Relaxed crystal structures

Ac2O3 (R-3c), relaxed in HSE06:
{"group": "R-3c", "cell": {"a": 6.47, "c": 16.156}, "sites": [["Ac", "12c", 0, 0, 0.3621], ["O", "18e", 0.2817, 0, 0.25]]}

La2Se3 (R-3c), relaxed in HSE06:
{"group": "R-3c", "cell": {"a": 7.626, "c": 19.961}, "sites": [["La", "12c", 0, 0, 0.3537], ["Se", "18e", 0.2938, 0, 0.25]]}

Ac2O3 (Pbcn), relaxed in r2SCAN:
{"group": "Pbcn", "cell": {"a": 9.238, "b": 6.432, "c": 6.481}, "sites": [["Ac", "8d", 0.1171, 0.7519, 0.0256], ["O", "8d", 0.8569, 0.6103, 0.1031], ["O", "4c", 0, 0.0381, 0.25]]}

Ac2O3 (I-42d), relaxed in r2SCAN:
{"group": "I-42d", "cell": {"a": 6.08, "c": 11.267}, "sites": [["Ac", "8d", 0.2906, 0.25, 0.125], ["O", "4b", 0, 0, 0.5], ["O", "8c", 0, 0, 0.232]]}

Ac2O3 (P42/nmc), relaxed in HSE06:
{"group": "P4_2/nmc", "origin": 1, "cell": {"a": 8.317, "c": 11.762}, "sites": [["Ac", "4c", 0, 0, 0.2522], ["Ac", "4d", 0, 0.5, 0.2277], ["Ac", "8f", 0.2621, 0.2621, 0], ["O", "8g", 0, 0.2257, 0.1077], ["O", "8g", 0, 0.2833, 0.3771], ["O", "8g", 0, 0.24, 0.6385]]}

Ac2S3 (I-42d), relaxed in HSE06:
{"group": "I-42d", "cell": {"a": 9.047, "c": 26.997}, "sites": [["Ac", "8c", 0, 0, 0.3356], ["Ac", "8d", 0.8795, 0.25, 0.125], ["Ac", "16e", 0.8575, 0.2598, 0.4617], ["S", "16e", 0.0733, 0.8174, 0.8942], ["S", "16e", 0.0823, 0.8358, 0.2334], ["S", "16e", 0.0708, 0.8237, 0.567]]}

Ac2Se3 (I-42d), relaxed in HSE06:
{"group": "I-42d", "cell": {"a": 9.388, "c": 28.001}, "sites": [["Ac", "8c", 0, 0, 0.3344], ["Ac", "8d", 0.8793, 0.25, 0.125], ["Ac", "16e", 0.8605, 0.2584, 0.4609], ["Se", "16e", 0.0733, 0.8193, 0.8956], ["Se", "16e", 0.0817, 0.8328, 0.2338], ["Se", "16e", 0.0718, 0.8254, 0.5672]]}

Ac2S3 (Pnma), relaxed in HSE06:
{"group": "Pnma", "cell": {"a": 7.819, "b": 4.305, "c": 16.402}, "sites": [["Ac", "4c", 0.1506, 0.25, 0.2035], ["Ac", "4c", 0.2647, 0.25, 0.9551], ["S", "4c", 0.0111, 0.25, 0.3897], ["S", "4c", 0.1423, 0.25, 0.7808], ["S", "4c", 0.3704, 0.25, 0.5661]]}

Ac2S3 (Pnma), relaxed in HSE06:
{"group": "Pnma", "cell": {"a": 11.558, "b": 4.275, "c": 11.228}, "sites": [["Ac", "4c", 0.0062, 0.25, 0.1868], ["Ac", "4c", 0.1909, 0.25, 0.508], ["S", "4c", 0.1196, 0.25, 0.9454], ["S", "4c", 0.2703, 0.25, 0.2001], ["S", "4c", 0.4531, 0.25, 0.874]]}
